Relaxed structures: HfSSe on MoSeS

In the stack, the two sheets are strained by up to about 3% to share a cell.

The stack (Hf3Mo4S7Se7), relaxed in r2SCAN+rVV10:
21
Lattice="6.435 0 0 -3.2175 5.5729 0 0 0 23.6295" pbc="T T F"
Se 0 1.858 6.99
Se 3.217 1.858 6.991
Se -1.609 4.644 6.99
Se 1.608 4.644 6.99
Mo 0 -0.001 8.693
Mo 3.216 0.001 8.694
Mo -1.609 2.786 8.694
Mo 1.61 2.787 8.693
S 0.004 1.857 10.22
S 3.218 1.858 10.228
S -1.61 4.642 10.226
S 1.605 4.647 10.224
Se 2.456 0.171 13.645
Se 2.457 3.883 13.647
Se -0.766 2.029 13.65
Hf 0.31 0.17 15.242
Hf 3.528 2.028 15.245
Hf 0.31 3.885 15.243
S 4.6 0.169 16.62
S 1.383 2.027 16.62
S -1.834 3.886 16.62
